Relaxed surfaces of Sc2Ge2O7 (P43212)

Miller indices refer to the conventional cell with roughly a = 6.5 Å, c = 11.9 Å. A slab's termination, or an adsorbate's site, needn't be the most stable one. Unless it was free, the lattice is the bulk crystal's, which may come from another functional.

A (001) slab (16 Ge, 56 O and 16 Sc atoms), relaxed in r2SCAN+rVV10 with the first 38 atoms held:
88
Lattice="9.2383 0 0 0 9.2383 0 0 0 26.7138" pbc="T T F"
O 1.244 1.877 11.226
O 5.863 6.496 11.226
Ge 1.147 0.187 11.747
Sc 8.174 2.346 11.745
Ge 5.766 4.806 11.747
Sc 3.555 6.965 11.745
O 8.646 0.164 11.771
O 4.027 4.783 11.771
Ge 4.806 1.147 12.014
Sc 2.346 3.555 12.016
O 0.164 4.027 11.989
Ge 0.187 5.766 12.014
Sc 6.965 8.174 12.016
O 4.783 8.646 11.989
O 6.496 1.244 12.534
O 1.877 5.863 12.534
O 3.742 2.217 12.874
O 8.362 6.836 12.874
O 1.81 0 13.357
O 6.429 4.619 13.357
O 8.362 2.402 13.84
O 3.742 7.022 13.84
O 1.877 3.375 14.179
O 6.496 7.994 14.179
O 4.783 0.592 14.724
Sc 6.965 1.064 14.698
Ge 0.187 3.473 14.7
O 0.164 5.211 14.724
Sc 2.346 5.683 14.698
Ge 4.806 8.092 14.7
O 4.027 4.455 14.943
O 8.646 9.074 14.943
Sc 3.555 2.273 14.969
Ge 5.766 4.432 14.967
Sc 8.174 6.892 14.969
Ge 1.147 9.051 14.967
O 5.863 2.742 15.488
O 1.244 7.361 15.488
O 7.239 8.552 7.638
O 1.128 6.669 7.946
O 5.71 2.079 8.02
O 2.714 1.307 8.344
O 7.419 5.713 8.384
O 9.203 3.898 8.518
O 4.394 8.585 8.556
Ge 4.438 1.127 8.715
Ge 9.167 5.67 8.695
Sc 6.1 7.298 8.744
Sc 6.89 3.552 8.776
O 5.122 4.762 8.799
Sc 2.204 8.153 8.802
O 0.514 0.148 8.911
Ge 7.988 0.188 8.934
Sc 1.079 2.232 9.121
O 8.059 1.885 9.535
Ge 3.643 4.848 9.593
O 3.267 6.505 9.736
O 2.355 3.778 9.902
O 6.927 8.572 10.075
O 4.508 1.74 10.4
O -0.001 6.312 10.367
O 6.744 3.684 10.852
O 2.193 8.383 10.866
O 6.812 5.475 15.848
O 2.124 0.935 15.862
O 9.127 2.879 16.314
O 4.618 7.546 16.347
O 2.307 5.285 16.639
O 6.975 0.842 16.811
O 7.886 7.352 16.978
Ge 8.262 9.01 17.121
O 3.439 2.734 17.179
Sc 5.698 2.387 17.593
Ge 3.369 4.432 17.78
O 5.134 4.471 17.802
Sc 2.271 1.067 17.937
Sc 6.823 5.705 17.912
O 0.503 9.095 17.915
Ge 9.057 3.492 17.998
Sc 1.481 6.56 17.969
Ge 4.547 8.187 18.019
O 4.583 0.722 18.196
O 9.013 5.273 18.157
O 2.8 8.145 18.33
O 7.333 3.312 18.369
O 1.091 2.54 18.694
O 5.747 7.189 18.767
O 2.62 5.305 19.075

A (001) slab (8 Ge, 28 O and 8 Sc atoms), relaxed in r2SCAN+rVV10 with the first 19 atoms held:
44
Lattice="6.5324 0 0 0 6.5324 0 0 0 26.2307" pbc="T T F"
O 2.187 0.947 10.886
O 6.085 2.207 11.226
Ge 0.678 0.943 11.747
Sc 4.121 0.907 11.745
O 5.998 6.23 11.771
O 3.801 2.963 11.989
Ge 2.588 4.209 12.014
Sc 5.678 4.173 12.016
O 3.714 5.473 12.534
O 1.079 4.214 12.874
O 1.28 1.28 13.357
O 4.214 1.079 13.84
O 5.473 3.714 14.179
Ge 4.209 2.588 14.7
O 2.963 3.801 14.724
Sc 4.173 5.678 14.698
O 6.23 5.998 14.943
Ge 0.943 0.678 14.967
Sc 0.907 4.121 14.969
O 5.031 5.319 7.394
O 2.505 5.536 7.994
O 1.047 2.821 8.428
O 3.616 2.706 8.586
Ge 2.372 3.962 8.723
Sc 2.306 0.883 8.813
O 0.247 0.498 9.004
Ge 5.46 5.846 8.968
Sc 5.668 2.44 9.127
O 4.324 0.527 9.661
O 5.516 4.368 9.964
O 2.044 4.497 10.399
O 2.224 6.119 15.548
O 0.919 2.149 15.895
O 4.468 2.037 16.339
O 4.369 5.473 16.867
O 0.597 4.357 17.096
Sc 2.412 5.683 17.582
Ge 5.869 5.423 17.779
O 0.48 0.237 17.929
Sc 0.887 2.33 17.924
Ge 3.972 2.397 17.996
O 2.715 3.642 18.233
O 2.847 1.055 18.342
O 5.539 2.696 18.716

A (101) slab (16 Ge, 56 O and 16 Sc atoms), relaxed in r2SCAN+rVV10 with the first 38 atoms held:
88
Lattice="6.5324 0 0 0 13.4996 0 0 0 26.969" pbc="T T F"
Ge 5.589 0.927 11.397
Ge 4.209 7.911 11.526
Ge 0.678 11.291 11.516
Sc 4.121 11.311 11.485
O 2.319 2.108 11.592
O 5.252 2.628 11.65
O 0.448 4.941 11.87
O 2.187 12.042 11.936
O 4.326 13.426 12.131
O 0.303 0.362 12.47
O 2.963 7.303 12.576
Ge 5.854 3.874 12.724
Sc 0.907 6.933 12.738
Sc 2.411 3.858 12.757
O 5.473 7.821 12.764
Sc 2.36 0.421 12.869
O 6.085 11.135 12.874
O 4.345 4.629 13.136
O 3.801 10.101 13.167
O 0.535 3.25 13.802
O 1.079 8.722 13.833
O 2.818 2.215 14.095
Sc 5.626 12.93 14.1
O 2.207 5.529 14.205
Sc 4.173 6.417 14.231
Ge 2.588 9.477 14.245
Sc 5.678 9.493 14.212
O 6.23 6.048 14.393
O 3.569 12.989 14.499
O 1.059 13.424 14.838
O 5.454 1.309 15.033
O 3.714 8.41 15.099
O 1.986 10.723 15.319
Ge 0.943 5.44 15.443
O 5.585 11.243 15.377
Sc 0.855 2.04 15.484
Ge 3.944 2.06 15.453
Ge 2.323 12.424 15.572
O 4.161 13.106 7.487
O 1.113 12.308 7.814
Ge 2.719 12.681 8.389
O 2.413 5.574 8.467
O 2.231 8.715 8.504
Sc 5.799 12.556 8.548
O 5.979 9.188 8.581
O 3.55 2.773 8.922
Sc 4.017 9.346 8.853
Sc 5.439 2.822 9.097
O 5.376 4.827 9.263
O 3.61 11.384 9.303
O 0.876 3.097 9.386
Ge 0.831 8.695 9.512
O 2.244 0.38 9.614
Ge 3.741 5.46 9.558
O 5.688 0.863 9.655
Ge 2.258 2.112 9.838
Sc 0.948 5.251 9.796
O 4.251 7.127 9.966
O 5.98 11.882 10.428
O 0.722 7.189 10.482
O 4.332 9.466 10.804
O 2.797 4.799 10.905
O 1.207 9.744 10.919
O 4.473 3.607 16.05
O 6.063 8.552 16.064
O 1.065 3.885 16.165
O 2.713 1.469 16.541
O 3.988 6.162 16.487
O 0.985 6.224 17.003
Ge 5.524 11.239 17.131
Sc 4.214 8.1 17.173
O 2.422 12.488 17.314
Ge 0.475 7.891 17.411
O 5.51 12.971 17.355
Ge 4.098 4.656 17.457
O 4.142 10.253 17.583
O 0.344 1.967 17.666
O 2.11 8.524 17.707
Sc 2.173 10.529 17.872
O 0.284 10.578 18.047
Sc 0.751 4.004 18.116
Sc 2.533 0.795 18.421
O 2.713 4.163 18.388
O 5.498 4.636 18.465
O 5.679 7.777 18.502
Ge 5.985 0.67 18.58
O 4.379 1.043 19.155
O 0.895 0.245 19.482

A (102) slab (24 Ge, 84 O and 24 Sc atoms), relaxed in r2SCAN+rVV10 with the first 46 atoms held:
132
Lattice="6.5324 0 0 0 17.6141 0 0 0 27.8431" pbc="T T F"
O 3.714 4.416 11.63
O 0.448 14.951 11.831
O 4.214 1.954 12.096
Sc 5.626 9.015 12.152
Sc 2.411 13.639 12.319
Ge 5.854 13.665 12.293
Ge 4.209 0.258 12.47
O 3.569 8.942 12.549
O 1.28 2.129 12.589
O 1.986 6.532 12.589
O 5.998 4.366 12.704
O 5.585 7.006 12.813
O 4.345 14.245 12.928
O 1.059 9.243 13.011
O 2.818 11.651 13.052
O 0.535 12.724 13.11
Sc 0.907 16.554 13.299
O 2.963 16.956 13.266
Ge 2.323 8.059 13.38
Sc 4.121 3.487 13.535
Ge 0.678 3.459 13.558
O 5.454 10.489 13.644
O 5.473 17.386 13.612
O 2.187 4.032 14.199
O 2.207 14.75 14.231
Sc 0.855 11.035 14.308
Ge 3.944 11.063 14.285
Ge 5.589 6.463 14.463
Sc 4.173 15.581 14.544
O 6.23 15.18 14.577
O 3.801 1.797 14.733
O 6.085 2.871 14.791
O 4.326 5.279 14.832
O 1.079 0.277 14.915
O 2.319 7.516 15.03
O 2.732 10.155 15.139
O 0.303 5.58 15.294
O 5.252 7.989 15.254
O 4.546 12.393 15.254
Ge 0.943 14.264 15.373
Sc 5.678 0.883 15.524
Ge 2.588 0.857 15.55
Sc 2.36 5.506 15.691
O 0.947 12.568 15.747
O 3.714 17.185 16.012
O 0.448 10.106 16.213
O 0.377 3.358 7.439
O 3.996 7.531 7.776
O 0.664 0.645 8.01
O 0.843 6.952 8.055
O 3.037 11.437 8.126
Sc 2.625 0.895 8.234
O 4.419 1.916 8.246
Ge 6.178 2.028 8.216
Sc 0.89 5.034 8.44
O 6.223 11.849 8.392
Sc 3.732 9.483 8.501
O 2.916 4.739 8.567
O 5.85 9.436 8.639
Ge 4.016 6.093 8.684
O 3.824 14.125 8.708
Sc 5.772 13.661 8.765
O 1.227 14.089 8.759
O 2.797 16.692 8.81
Ge 2.553 12.892 8.962
Ge 0.539 8.276 9.122
O 5.415 5.092 9.229
O 5.693 15.683 9.322
O 2.057 9.082 9.565
Ge 4.013 15.856 9.847
O 2.346 1.964 9.932
Ge 5.805 11.034 9.851
Sc 1.089 15.833 9.961
O 6.19 2.325 10.074
Sc 4.13 2.915 10.243
O 3.727 6.729 10.387
O 4.285 10.255 10.419
O 1.122 5.068 10.521
O 6.389 7.68 10.632
O 2.323 12.385 10.649
O 5.5 12.864 10.713
O 4.438 17.326 10.832
O 2.809 15.134 10.926
Ge 0.98 1.554 10.986
O 0.307 10.445 11.093
Ge 2.577 5.704 11.213
Sc 5.813 5.809 11.193
Sc 2.36 10.372 11.295
O 0.901 17.471 11.26
Sc 5.626 4.149 16.548
Sc 2.547 8.713 16.65
Ge 5.843 8.818 16.63
O 4.168 14.665 16.583
O 3.574 4.077 16.75
Ge 4.247 12.968 16.857
O 6.076 17.002 16.917
O 1.172 14.81 17.011
O 2.233 1.657 17.13
O 5.589 2.137 17.194
O 3.123 6.842 17.211
O 4.388 9.454 17.322
O 1.019 4.266 17.424
O 0.461 7.793 17.456
Sc 0.864 11.607 17.6
O 2.923 12.197 17.769
O 5.613 12.558 17.911
Sc 4.355 16.302 17.882
Ge 2.539 3.488 17.992
Ge 0.747 16.28 17.996
O 5.323 5.44 18.278
O 2.427 16.453 18.521
O 2.149 9.43 18.614
Ge 3.805 6.246 18.721
Ge 5.819 1.63 18.881
O 6.063 15.444 19.033
O 0.558 0.397 19.135
O 4.493 0.433 19.084
Sc 2.506 0.861 19.078
O 2.583 5.086 19.204
Ge 0.749 8.428 19.159
Sc 0.465 5.039 19.342
O 6.182 9.782 19.276
Sc 4.156 9.488 19.403
O 2.957 2.672 19.451
Ge 2.912 12.494 19.627
O 1.152 12.606 19.597
Sc 5.891 13.627 19.609
O 6.303 3.085 19.717
O 4.11 7.569 19.788
O 3.93 13.876 19.833
O 0.729 6.991 20.067
O 3.643 11.163 20.404

A (201) slab (32 Ge, 112 O and 32 Sc atoms), relaxed in r2SCAN+rVV10:
176
Lattice="6.5324 0 0 0 24.5139 0 0 0 27.3729" pbc="T T F"
O 2.471 6.623 7.381
Ge 0.527 9.729 7.629
O 6.327 14.023 7.705
O 5.731 17.188 7.792
O 0.573 19.765 7.836
O 3.911 0.447 7.943
O 2.468 17.075 8.281
Sc 0.496 21.775 8.324
O 3.544 3.639 8.447
O 5.378 5.9 8.361
O 0.936 11.315 8.435
O 5.234 22.497 8.435
Ge 3.817 6.738 8.469
O 4.446 8.38 8.534
Ge 5.947 15.606 8.484
O 1.09 23.783 8.51
O 4.265 11.061 8.642
Sc 0.993 6.426 8.711
Ge 5.971 18.718 8.714
O 0.874 4.254 8.784
Sc 5.39 3.921 8.879
Ge 0.697 12.97 8.88
Ge 2.574 0.125 8.987
O 0.834 8.588 9.006
Sc 2.384 18.809 9.002
O 4.442 19.506 9.033
O 2.264 13.683 9.134
O 2.444 21.279 9.145
Sc 5.48 24.455 9.081
Sc 4.125 12.896 9.307
O 4.504 15.077 9.356
Ge 2.203 3.32 9.457
O 1.862 1.598 9.653
O 5.603 2.008 9.717
Ge 4.184 9.67 9.671
Sc 2.555 15.808 9.711
O 2.836 6.253 9.879
O 0.484 15.628 9.855
Sc 4.378 21.542 10.003
O 0.489 18.508 10.103
O 6.422 21.295 10.223
O 3.556 23.777 10.249
O 6.096 12.976 10.255
O 2.474 20.603 10.454
O 0.506 6.605 10.797
O 2.966 9.182 10.836
O 2.733 17.681 10.81
O 5.395 4.223 11.014
O 5.435 9.699 10.976
Sc 0.915 8.822 11.061
O 3.805 12.123 11.09
O 5.984 24.282 11.139
O 2.336 3.767 11.171
Ge 5.623 2.447 11.401
Sc 5.634 15.039 11.412
Ge 1.01 21.056 11.483
O 1.103 10.851 11.681
O 3.505 15.097 11.686
Sc 2.437 5.761 11.845
Ge 5.895 5.764 11.847
O 5.385 17.05 11.811
Sc 5.742 11.631 12.015
O 4.378 6.54 12.113
Sc 0.82 17.756 12.065
Ge 3.9 17.875 12.115
O 4.409 22.056 12.073
Ge 2.556 11.649 12.21
O 4.5 19.523 12.17
O 4.308 1.761 12.334
O 0.894 15.674 12.338
O 1.422 22.509 12.317
Sc 4.041 24.069 12.315
Ge 0.657 24.102 12.384
O 2.159 0.439 12.57
O 0.304 2.266 12.611
Sc 4.194 8.647 12.607
O 0.984 19.805 12.626
O 2.258 7.734 12.836
O 5.684 13.534 12.791
Sc 2.372 2.492 12.854
O 6.264 8.255 12.915
Ge 2.292 14.792 12.882
O 1.913 13.071 12.992
O 0.521 5.36 13.069
O 3.595 10.66 13.202
Ge 4.255 20.834 13.317
O 2.757 17.559 13.38
O 2.834 4.452 13.616
O 6.1 24.25 13.757
O 6.024 11.143 13.993
Ge 0.989 7.868 14.055
O 0.329 18.042 14.171
O 3.787 23.342 14.304
O 5.179 15.631 14.381
Sc 5.638 1.696 14.519
Ge 5.558 13.91 14.491
O 2.997 20.447 14.458
O 5.524 20.968 14.537
O 2.418 15.168 14.582
O 4.251 8.897 14.747
O 3.57 1.922 14.762
O 5.425 3.749 14.803
Sc 0.928 20.055 14.766
O 1.042 2.427 15.039
Ge 3.923 4.6 14.989
O 4.16 13.028 15.034
Sc 0.775 4.633 15.058
O 4.688 6.193 15.056
O 1.234 9.179 15.203
Ge 5.823 17.053 15.163
O 1.143 6.646 15.3
Ge 0.634 10.827 15.258
Sc 4.086 10.946 15.308
O 1.112 22.162 15.26
Sc 2.475 17.071 15.358
Ge 2.629 22.938 15.526
Sc 5.704 22.941 15.528
O 2.118 11.652 15.562
O 0.238 13.605 15.687
O 4.37 17.851 15.692
Ge 4.276 7.646 15.89
Ge 2.357 1.741 15.972
Sc 2.367 13.663 15.961
O 5.602 0.421 16.202
O 2.718 4.42 16.234
O 0.539 16.579 16.283
Sc 4.182 19.88 16.312
O 2.169 19.003 16.396
O 2.129 24.479 16.359
O 6.232 19.52 16.537
O 5.999 11.021 16.563
O 3.773 22.097 16.576
O 5.74 8.099 16.919
O 0.29 4.925 17.124
O 3.156 7.407 17.15
O 2.829 15.726 17.118
O 3.755 10.194 17.27
Sc 1.112 7.16 17.37
O 3.75 13.074 17.518
O 6.102 22.449 17.494
O 2.337 2.18 17.656
O 5.128 2.59 17.719
Sc 5.821 12.894 17.662
Ge 0.918 19.032 17.702
Ge 5.469 0.868 17.916
O 1.237 13.625 18.017
Sc 0.859 15.806 18.065
O 5.71 7.423 18.228
O 5.53 15.019 18.239
Sc 2.213 4.247 18.292
O 1.176 9.196 18.34
Ge 5.84 4.063 18.386
Sc 5.65 9.893 18.371
O 4.1 20.114 18.367
Sc 2.124 0.267 18.494
Ge 3.964 15.732 18.493
O 4.14 24.448 18.588
Ge 2.704 9.984 18.659
O 0.998 17.641 18.731
Sc 4.259 22.276 18.662
O 1.18 20.322 18.839
O 0.277 0.549 18.926
O 4.356 4.919 18.862
O 1.968 6.205 18.937
Ge 2.681 13.096 18.889
O 4.202 17.387 18.938
Ge 0.55 21.964 18.904
Sc 3.762 6.927 19.049
O 2.112 22.802 19.012
O 5.735 11.627 19.092
O 0.645 3.741 19.429
O 3.84 8.937 19.537
O 2.465 11.514 19.581
O 3.061 14.679 19.668
Ge 3.793 18.973 19.744
O 5.737 22.079 19.992
